Relaxed structures from a DFT study of N on O's site next to interstitial H in Si2N2O (Cmc21)

They can include metastable forms, forms that only their symmetry keeps from distorting, and reference structures, such as a clean host or a free molecule. Many lattices were held, and may come from another functional. Learned potentials proposed many of the starting structures, and made any amorphous part.

A supercell with the defect (1 H, 65 N, 31 O and 64 Si atoms), relaxed in r2SCAN:
161
Lattice="4.4423 8.2515 -9.7118 -4.4423 -8.2515 -9.7118 -13.327 -2.7505 0" pbc="T T T"
N -1.947 -0.68 -18.67
Si -11.755 -3.572 -16.997
Si -10.43 -0.836 -16.999
Si -7.301 -0.837 -16.998
Si -1.576 -0.822 -16.997
O -8.867 -1.201 -16.769
O -13.329 -3.887 -16.749
N -11.38 -2.061 -16.242
N -6.368 -2.069 -16.24
N -2.494 -2.068 -16.241
N -6.961 0.678 -16.24
N -1.955 0.688 -16.243
Si -10.461 -4.673 -14.569
Si -7.312 -4.672 -14.568
Si -11.751 -1.922 -14.569
Si -6.005 -1.927 -14.566
Si -2.861 -1.925 -14.567
Si -10.434 0.824 -14.561
Si -7.305 0.82 -14.561
Si -1.581 0.83 -14.57
O -0.003 1.174 -14.352
O -8.887 -4.347 -14.327
O -4.433 -1.604 -14.317
O -8.87 1.145 -14.28
N -10.831 -6.182 -13.815
N -11.39 -3.431 -13.814
N -6.386 -3.433 -13.811
N -2.489 -3.431 -13.811
N -10.828 -0.684 -13.811
N -6.928 -0.687 -13.811
N -1.939 -0.68 -13.814
N -6.383 2.066 -13.813
N -2.506 2.069 -13.813
Si -10.46 -6.329 -12.143
Si -7.314 -6.327 -12.141
Si -11.757 -3.578 -12.139
Si -6.014 -3.579 -12.138
Si -2.867 -3.578 -12.14
Si -10.455 -0.83 -12.138
Si -7.306 -0.829 -12.138
Si -1.575 -0.826 -12.138
Si -6.016 1.925 -12.139
Si -2.871 1.925 -12.138
Si -1.573 4.672 -12.148
Si 1.577 4.672 -12.146
O -8.887 -6.647 -11.896
O -13.33 -3.897 -11.893
O -4.44 -3.903 -11.899
O -8.881 -1.152 -11.898
O -4.443 1.604 -11.889
O 0.002 4.35 -11.912
N -15.272 -7.571 -11.385
N -11.378 -7.574 -11.389
N -10.837 -4.822 -11.387
N -6.938 -4.82 -11.384
N -11.38 -2.07 -11.385
N -6.383 -2.07 -11.382
N -2.5 -2.068 -11.384
N -10.831 0.679 -11.386
N -6.937 0.682 -11.386
N -1.946 0.683 -11.386
N -6.393 3.434 -11.386
N -2.494 3.433 -11.386
N 1.947 6.179 -11.388
Si -16.198 -10.17 -9.712
Si -14.898 -7.425 -9.713
Si -11.751 -7.43 -9.717
Si -6.02 -7.422 -9.713
Si -10.466 -4.675 -9.714
Si -7.318 -4.673 -9.713
Si -11.754 -1.922 -9.712
Si -6.018 -1.927 -9.707
Si -2.865 -1.926 -9.708
Si -10.456 0.827 -9.714
Si -7.309 0.83 -9.714
Si -1.574 0.831 -9.713
Si -6.017 3.582 -9.714
Si -2.869 3.581 -9.714
Si -1.569 6.326 -9.717
Si 1.577 6.326 -9.715
O -13.323 -7.115 -9.474
O -4.446 -7.097 -9.469
O -8.892 -4.357 -9.474
O -4.441 -1.62 -9.455
O -8.883 1.149 -9.471
O 0 1.154 -9.472
O -4.443 3.905 -9.474
O 0.004 6.646 -9.474
N -15.272 -8.932 -8.954
N -11.368 -8.933 -8.958
N -10.842 -6.18 -8.957
N -6.948 -6.183 -8.956
N -11.384 -3.43 -8.957
N -6.409 -3.426 -8.952
N -2.475 -3.425 -8.952
N -10.83 -0.681 -8.957
N -6.934 -0.676 -8.959
N -1.947 -0.676 -8.959
N -6.389 2.074 -8.959
N -2.498 2.073 -8.958
N -6.94 4.824 -8.957
N -1.944 4.82 -8.957
N 1.952 4.821 -8.957
Si -10.476 -6.334 -7.285
Si -7.344 -6.336 -7.288
Si -11.754 -3.577 -7.284
Si -6.045 -3.596 -7.275
Si -2.838 -3.596 -7.274
Si -10.456 -0.827 -7.284
Si -7.309 -0.824 -7.288
Si -1.574 -0.824 -7.287
Si -6.018 1.928 -7.286
Si -2.87 1.927 -7.286
Si -1.566 4.672 -7.285
Si 1.579 4.673 -7.285
O -8.909 -6.692 -7.05
O -13.328 -3.897 -7.04
O -8.882 -1.15 -7.044
O -4.444 1.608 -7.041
O 0.006 4.344 -7.045
N -4.441 -4.078 -6.932
N -15.195 -7.571 -6.53
H -4.441 -4.998 -6.501
N -10.832 -4.822 -6.528
N -7.015 -4.82 -6.531
N -11.38 -2.069 -6.528
N -6.382 -2.067 -6.54
N -2.5 -2.067 -6.539
N -10.826 0.682 -6.528
N -6.938 0.684 -6.532
N -1.949 0.683 -6.531
N -6.392 3.436 -6.53
N -2.495 3.435 -6.529
Si -10.47 -4.674 -4.852
Si -7.339 -4.673 -4.851
Si -11.759 -1.922 -4.857
Si -6.012 -1.93 -4.865
Si -2.87 -1.93 -4.864
Si -10.455 0.825 -4.856
Si -7.308 0.824 -4.858
Si -1.578 0.827 -4.858
O -8.904 -4.342 -4.582
O -4.441 -1.608 -4.608
O -8.882 1.144 -4.611
O -0.005 1.155 -4.617
N -11.397 -3.433 -4.102
N -6.398 -3.436 -4.107
N -2.485 -3.436 -4.106
N -10.834 -0.682 -4.101
N -6.933 -0.685 -4.107
N -1.948 -0.684 -4.105
N -2.501 2.069 -4.102
Si -11.76 -3.575 -2.427
Si -10.457 -0.828 -2.429
Si -7.308 -0.831 -2.434
Si -1.577 -0.827 -2.432
O -13.332 -3.897 -2.18
O -8.883 -1.151 -2.191
N -11.382 -2.067 -1.672
N -6.386 -2.072 -1.677
N -1.95 0.681 -1.674
